Relaxed surfaces of Zn3V2O8 (P4332)

Miller indices refer to the conventional cell with roughly a = 8.4 Å. A slab's termination, or an adsorbate's site, needn't be the most stable one. Unless it was free, the lattice is the bulk crystal's, which may come from another functional.

A (110) slab (64 O, 16 V and 24 Zn atoms), relaxed in r2SCAN:
104
Lattice="8.3217 0 0 0 11.7686 0 0 0 26.4788" pbc="T T F"
O 6.948 3.042 7.263
O 7.615 11.669 7.263
O 7.557 5.924 7.388
O 7.005 8.786 7.388
Zn 5.879 0.048 7.97
Zn 0.362 2.894 7.97
O 1.386 1.331 8.333
O 4.856 1.611 8.333
O 1.261 4.435 8.513
O 4.98 10.276 8.513
V 5.893 3.063 8.573
V 0.349 11.648 8.573
O 4.888 4.451 8.666
V 0.09 5.867 8.72
V 6.151 8.844 8.72
O 1.353 10.259 8.666
O 1.075 7.224 8.864
O 5.166 7.487 8.864
Zn 3.121 1.471 9.204
Zn 3.009 4.603 9.152
Zn 3.232 10.108 9.152
O 7.668 0.082 9.944
O 6.895 2.86 9.944
O 7.269 5.689 10.114
O 7.294 9.022 10.114
Zn 5.325 6.118 10.166
Zn 0.916 8.593 10.166
O 3.284 2.994 10.364
O 2.957 11.716 10.364
O 3.183 5.864 10.612
O 3.058 8.847 10.612
Zn 7.281 1.471 11.428
Zn 7.428 4.578 11.678
Zn 7.134 10.133 11.678
O 1.033 1.35 11.771
O 5.208 1.593 11.771
V 4.269 3.03 11.78
O 5.26 4.459 11.766
O 0.981 10.252 11.766
V 1.972 11.681 11.78
O 1.133 4.549 11.897
O 1.219 7.313 11.885
O 5.022 7.398 11.885
O 5.108 10.162 11.897
V 2.175 5.91 11.978
V 4.066 8.801 11.978
O 7.342 2.956 13.013
O 7.221 11.755 13.013
Zn 5.082 0.086 13.14
Zn 1.159 2.856 13.14
O 3.196 3.029 13.106
O 3.045 11.681 13.106
Zn 5.32 5.97 13.339
Zn 0.922 8.741 13.339
O 7.357 5.797 13.373
O 7.206 8.914 13.373
O 3.181 5.871 13.466
O 3.06 8.84 13.466
V 8.227 0.026 14.501
V 6.336 2.916 14.501
O 0.862 1.429 14.594
O 5.38 1.513 14.594
O 5.294 4.277 14.582
O 0.947 10.433 14.582
O 1.099 4.367 14.713
V 0.108 5.797 14.699
O 1.047 7.234 14.708
O 5.194 7.477 14.708
V 6.133 8.914 14.699
O 5.142 10.344 14.713
Zn 3.268 4.249 14.801
Zn 2.974 10.462 14.801
Zn 3.121 7.355 15.051
O 7.344 2.963 15.867
O 7.219 11.748 15.867
O 7.445 5.832 16.115
O 7.118 8.879 16.115
Zn 5.077 0.233 16.313
Zn 1.165 2.709 16.313
O 3.108 3.138 16.365
O 3.133 11.573 16.365
O 2.734 5.967 16.534
O 3.507 8.744 16.534
Zn 7.17 4.223 17.327
Zn 7.281 7.355 17.275
Zn 7.393 10.487 17.327
O 1.005 1.339 17.615
O 5.236 1.603 17.615
V 4.251 2.96 17.758
O 0.728 4.375 17.813
O 5.514 10.336 17.813
V 1.99 11.751 17.758
V 1.732 5.764 17.906
V 4.509 8.947 17.906
O 5.422 4.391 17.965
O 0.82 10.319 17.965
O 0.695 7.216 18.146
O 5.547 7.495 18.146
Zn 4.523 5.932 18.509
Zn 1.718 8.778 18.509
O 2.845 0.04 19.09
O 3.397 2.902 19.09
O 2.787 5.785 19.216
O 3.455 8.926 19.216

A (210) slab (96 O, 24 V and 36 Zn atoms), relaxed in r2SCAN with the first 74 atoms held:
156
Lattice="8.3217 0 0 0 18.6078 0 0 0 28.1568" pbc="T T F"
Zn 1.167 18.086 11.639
O 7.456 8.821 11.703
O 0.988 13.65 11.68
O 7.335 18.166 11.681
O 3.172 18.296 11.669
O 1.215 4.137 11.77
O 5.026 4.216 11.796
O 2.946 8.795 11.781
O 5.148 13.562 11.776
Zn 2.994 13.547 11.866
V 8.251 14.918 12.122
V 4.09 5.551 12.313
Zn 7.155 6.921 12.57
O 0.865 16.253 12.639
O 0.987 6.907 12.659
O 3.295 11.647 12.732
O 7.107 11.673 12.654
O 5.376 16.331 12.665
O 7.333 2.173 12.767
O 3.174 2.302 12.754
Zn 5.328 2.383 12.796
O 5.149 6.819 12.755
V 2.009 8.278 13.116
V 6.312 17.709 13.053
Zn 7.281 9.826 13.443
O 7.288 14.389 13.434
O 5.253 0.381 13.46
O 1.093 0.394 13.589
O 1.047 9.59 13.645
Zn 3.247 0.352 13.67
Zn 0.914 5.004 13.67
O 3.068 5.093 13.684
O 5.195 9.894 13.746
O 3.114 14.288 13.738
Zn 5.201 14.591 13.67
O 7.23 5.19 13.772
V 0.071 1.766 14.047
V 4.232 11.26 14.11
O 1.034 3.132 14.41
O 3.069 7.836 14.384
O 7.275 17.345 14.419
O 5.207 3.436 14.512
O 7.228 7.932 14.472
Zn 5.074 8.022 14.487
Zn 7.408 12.674 14.487
Zn 1.04 17.042 14.487
O 5.254 12.632 14.567
Zn 3.121 3.2 14.713
O 1.092 12.644 14.697
O 3.127 17.244 14.723
V 6.17 4.747 15.041
V 2.151 13.924 15.104
O 7.456 1.378 15.425
O 0.988 6.207 15.402
Zn 1.167 10.643 15.361
O 7.335 10.723 15.403
O 3.172 10.853 15.39
O 2.946 1.352 15.503
O 5.148 6.119 15.498
O 1.215 15.302 15.491
O 5.026 15.38 15.518
Zn 2.994 6.104 15.587
V 8.251 7.475 15.844
V 4.09 16.715 16.034
Zn 7.155 18.086 16.291
O 7.107 4.23 16.375
O 0.865 8.81 16.361
O 5.376 8.888 16.387
O 0.987 18.071 16.381
O 3.295 4.204 16.454
O 7.333 13.337 16.488
O 3.174 13.467 16.476
Zn 5.328 13.547 16.518
O 5.149 17.983 16.477
O 3.134 13.064 7.322
O 7.128 6.672 8.002
O 2.547 16.08 7.955
O 4.784 11.151 8.15
V 4.07 12.652 8.526
O 5.264 14.022 8.865
O 0.683 14.22 8.858
O 5.418 4.909 8.974
O 7.47 9.422 9.03
Zn 7.13 14.039 8.984
O 3.428 0.353 9.09
Zn 5.575 9.713 9.096
V 1.773 15.628 9.249
V 6.212 6.399 9.259
O 5.001 7.85 9.407
O 0.801 17.046 9.826
Zn 4.843 3.441 9.935
O 1.286 7.781 9.866
O 5.336 17.249 9.906
O 2.972 12.39 9.991
Zn 0.967 12.486 9.967
Zn 7.24 17.058 10.009
O 2.97 3.031 10.05
Zn 3.244 7.709 10.064
O 7.252 12.366 10.068
V 4.306 0.043 10.35
V 0.161 9.102 10.294
Zn 4.905 15.313 10.414
O 1.136 10.522 10.49
O 2.968 15.193 10.481
O 5.443 1.583 10.579
O 7.323 6.183 10.667
Zn 0.961 5.982 10.8
O 7.158 15.23 10.778
Zn 7.34 1.444 10.941
O 0.918 1.463 10.893
O 5.168 10.793 10.857
O 3.094 5.98 10.989
Zn 3.103 10.663 11.05
V 6.128 12.126 11.339
V 2.067 2.706 11.387
V 1.967 0.899 16.818
V 6.228 10.32 16.77
Zn 7.264 2.362 17.107
O 7.255 7.045 17.168
Zn 3.179 11.582 17.216
O 1.007 2.233 17.3
O 5.079 11.562 17.264
Zn 5.122 7.043 17.357
O 2.997 16.403 17.379
O 3.162 6.842 17.49
O 1.282 11.442 17.578
O 5.297 2.504 17.667
Zn 0.745 16.32 17.743
O 7.129 16.44 17.675
V 0.145 12.983 17.807
V 4.322 3.924 17.863
O 3.091 0.659 18.089
Zn 7.405 5.316 18.093
O 7.13 9.994 18.107
Zn 3.079 14.576 18.148
Zn 5.128 0.539 18.19
O 7.133 0.635 18.166
Zn 0.682 9.584 18.222
O 5.447 5.244 18.291
O 1.175 14.384 18.251
O 4.962 14.587 18.331
O 0.84 5.176 18.75
V 2.052 6.626 18.897
V 5.934 16.005 18.908
Zn 1.414 3.312 19.061
O 3.309 3.604 19.126
O 7.589 12.673 19.067
O 1.257 8.116 19.183
Zn 2.969 17.594 19.173
O 4.844 17.413 19.299
O 1.103 17.611 19.292
V 8.231 0.373 19.631
O 0.624 1.875 20.007
O 2.967 6.353 20.154
O 6.707 15.554 20.202
O 7.295 18.569 20.834

A (100) slab (64 O, 16 V and 24 Zn atoms), relaxed in r2SCAN with the first 55 atoms held:
104
Lattice="8.3217 0 0 0 8.3217 0 0 0 31.3095" pbc="T T F"
O 1.092 1.215 11.488
O 3.174 3.174 11.547
Zn 5.328 3.247 11.494
O 1.034 5.026 11.546
O 3.295 7.333 11.5
Zn 3.121 5.328 11.621
O 7.333 3.127 11.669
V 4.232 0.071 12.463
V 0.071 4.09 12.605
O 3.172 1.034 13.4
Zn 7.281 7.155 13.448
O 7.335 0.987 13.521
O 5.195 7.456 13.522
Zn 1.167 0.914 13.574
O 5.253 2.946 13.581
O 1.093 3.068 13.627
O 7.456 5.149 13.568
O 2.946 5.207 13.626
Zn 3.247 3.121 13.701
O 1.047 7.23 13.749
V 6.312 2.009 14.544
V 2.009 6.17 14.685
O 7.275 3.069 15.48
Zn 5.074 7.281 15.528
O 5.376 1.047 15.603
O 3.069 7.107 15.648
O 7.228 7.228 15.602
O 0.865 0.988 15.661
O 3.127 3.295 15.707
O 0.987 5.148 15.708
Zn 7.155 5.074 15.655
Zn 1.04 2.994 15.781
O 5.149 5.195 15.83
V 8.251 8.251 16.624
V 4.09 4.232 16.766
Zn 5.201 1.167 17.609
O 0.988 7.288 17.56
O 7.288 0.865 17.683
O 5.026 3.172 17.729
O 7.23 5.376 17.742
O 5.148 7.335 17.682
Zn 2.994 7.408 17.735
O 1.215 3.114 17.787
O 3.068 5.254 17.788
O 3.114 1.092 17.91
Zn 0.914 5.201 17.862
V 6.17 6.312 18.704
V 2.151 2.151 18.846
O 5.207 5.253 19.641
Zn 7.408 1.04 19.689
O 5.254 1.093 19.762
O 1.092 1.215 19.809
Zn 5.328 3.247 19.816
O 3.295 7.333 19.822
O 7.107 7.275 19.764
O 0.82 0.992 7.064
O 3.235 3.486 7.209
O 7.343 7.368 7.193
Zn 1.921 2.303 7.574
O 5.165 5.206 7.757
V 8.295 8.237 8.11
V 4.131 4.237 8.463
O 1.171 7.167 8.943
O 7.268 0.856 9.264
Zn 5.296 1.088 9.334
O 5.018 3.011 9.419
O 1.289 3.122 9.437
Zn 3.068 7.338 9.428
O 5.092 7.427 9.429
O 3.047 1.077 9.47
Zn 0.915 5.259 9.514
O 2.997 5.299 9.479
O 7.3 5.479 9.513
V 6.165 6.351 10.355
V 2.167 2.146 10.511
Zn 7.461 1.002 11.205
O 5.199 5.24 11.281
O 5.232 1.106 11.504
O 7.084 7.321 11.479
O 3.199 3.148 19.911
O 1.066 5.014 19.874
Zn 3.146 5.324 19.942
O 7.299 3.092 20.037
V 4.223 0.09 20.747
V 0.095 4.064 20.89
Zn 7.288 7.098 21.731
Zn 1.118 0.893 21.814
O 5.208 7.502 21.823
O 3.138 0.978 21.93
Zn 3.208 3.154 21.94
O 7.398 0.894 21.991
O 1.078 3.048 22.005
O 7.549 5.119 21.964
O 5.187 2.818 22.113
O 2.932 5.16 22.061
O 0.962 7.294 22.37
V 6.313 1.884 23.052
V 2.049 6.18 23.197
Zn 4.177 8.237 23.423
Zn 0.011 4.121 23.577
O 7.198 2.831 24.115
O 5.505 0.929 24.163
O 3.08 7.032 24.208
O 1.23 5.235 24.321

A (111) slab (96 O, 24 V and 36 Zn atoms), relaxed in r2SCAN with the first 61 atoms held:
156
Lattice="11.7686 0 0 5.8843 10.1919 0 0 0 28.9735" pbc="T T F"
Zn 1.561 0.798 11.938
Zn 10.298 0.953 11.938
Zn 5.795 8.442 11.938
Zn 7.266 1.004 12.085
Zn 3.121 3.397 12.085
Zn 7.266 5.79 12.085
Zn 10.298 5.842 12.231
Zn 13.329 5.997 12.231
Zn 11.679 8.545 12.231
O 0 0 13.194
O 11.801 4.929 13.218
O 10.137 7.699 13.218
O 13.368 7.755 13.218
O 8.826 0.087 13.255
O 1.546 2.505 13.255
O 7.28 7.601 13.255
O 7.227 2.522 13.413
O 10.458 2.503 13.36
O 4.454 2.672 13.413
O 5.971 4.998 13.413
O 14.624 5.009 13.42
O 8.794 5.215 13.42
O 16.141 7.805 13.36
O 8.707 10.076 13.36
O 11.888 10.16 13.42
V 11.869 3.339 13.845
V 8.726 8.435 13.845
V 14.711 8.609 13.845
V 5.884 3.397 14.009
Zn 3.032 1.544 14.487
Zn 8.916 1.854 14.487
Zn 5.705 6.795 14.487
V 0 0 14.964
V 5.985 0.058 15.128
V 2.942 4.98 15.128
V 8.726 5.154 15.128
O 10.339 0.725 15.561
O 1.343 0.876 15.561
O 4.573 0.894 15.613
O 11.888 3.429 15.553
O 8.707 3.514 15.613
O 4.372 5.784 15.613
O 8.794 8.374 15.553
O 5.971 8.591 15.561
O 14.624 8.581 15.553
O 7.43 0.893 15.719
O 2.942 3.311 15.719
O 7.28 5.989 15.719
O 5.884 3.397 15.78
O 13.368 5.834 15.755
O 10.137 5.89 15.755
O 11.801 8.66 15.755
Zn 11.679 5.044 16.743
Zn 13.329 7.592 16.743
Zn 10.298 7.747 16.743
Zn 9.006 0 16.889
Zn 1.382 2.393 16.889
Zn 7.266 7.799 16.889
Zn 4.413 2.445 17.035
Zn 7.445 2.6 17.035
Zn 5.795 5.148 17.035
O 7.565 1.139 7.77
O 6.022 8.322 7.805
O 1.677 0.991 7.936
Zn 7.605 9.344 7.893
Zn 12.956 9.599 7.916
O 10.293 0.963 7.98
O 3.15 3.355 8.095
Zn 16.254 9.297 8.068
O 4.394 0.925 8.322
O 7.333 5.877 8.296
O 9.04 3.397 8.419
O 4.572 6.007 8.405
Zn 13.778 4.703 8.463
O 13.061 6.352 8.456
O 11.567 8.644 8.606
O 14.568 8.679 8.59
Zn 11.856 1.694 8.668
V 8.842 1.799 8.714
O 5.991 3.375 8.682
O 12.036 3.62 8.733
O 10.369 6.082 8.674
V 6.031 6.742 8.748
V 3.071 1.813 8.776
O 8.849 8.326 8.766
V 11.651 6.959 9.181
Zn 8.814 5.055 9.452
Zn 5.296 0.122 9.817
V 6.032 3.338 10.261
O 8.857 1.467 10.392
Zn 4.226 5.823 10.417
V 8.757 8.36 10.443
V 14.593 8.626 10.355
O 2.798 1.775 10.468
V 11.874 3.582 10.453
O 5.949 6.888 10.541
O 6.039 1.627 10.731
O 7.397 4.312 10.746
O 11.778 1.826 10.782
O 10.444 4.336 10.843
O 16.083 9.329 10.823
O 4.512 4.065 10.871
O 13.332 4.37 10.941
O 8.768 6.701 10.938
O 11.75 6.855 10.945
O 14.602 6.995 10.856
O 7.345 9.285 10.854
O 13.181 9.377 10.905
O 10.15 9.199 10.977
O 13.172 4.186 17.937
O 11.778 6.812 17.86
O 8.849 6.873 17.949
O 5.917 1.593 18.036
O 4.318 4.247 18.012
O 14.649 6.647 18.011
O 13.322 9.295 17.972
O 7.198 9.394 17.983
O 10.482 9.356 17.994
O 7.453 4.334 18.06
O 10.226 4.393 18.061
O 11.79 1.771 18.161
O 16.099 9.392 18.17
O 8.653 1.616 18.263
O 6.061 6.722 18.314
O 2.972 1.799 18.381
V 14.597 5.048 18.509
V 8.868 5.242 18.518
V 11.927 10.133 18.55
V 11.658 0.081 18.652
Zn 8.834 9.912 18.673
Zn 11.674 3.357 19.533
Zn 14.801 8.535 19.542
V 11.883 6.795 19.717
V 8.832 1.627 20.006
V 5.892 6.896 20.036
O 11.754 0.038 20.226
V 2.813 1.838 20.188
O 14.548 5.005 20.189
O 11.794 5.208 20.197
O 13.286 7.519 20.211
O 11.914 10.121 20.218
O 8.833 5.419 20.256
O 10.134 2.553 20.44
O 10.63 7.732 20.436
O 8.925 0.077 20.54
O 4.454 7.535 20.454
O 2.886 0.213 20.582
O 13.18 2.521 20.635
Zn 8.885 7.472 20.577
Zn 7.499 4.243 20.796
O 7.126 7.799 20.759
O 7.434 2.422 20.936
O 5.943 5.296 20.933
Zn 5.764 1.584 20.98
Zn 4.313 4.449 21.002
O 4.204 2.569 21.139
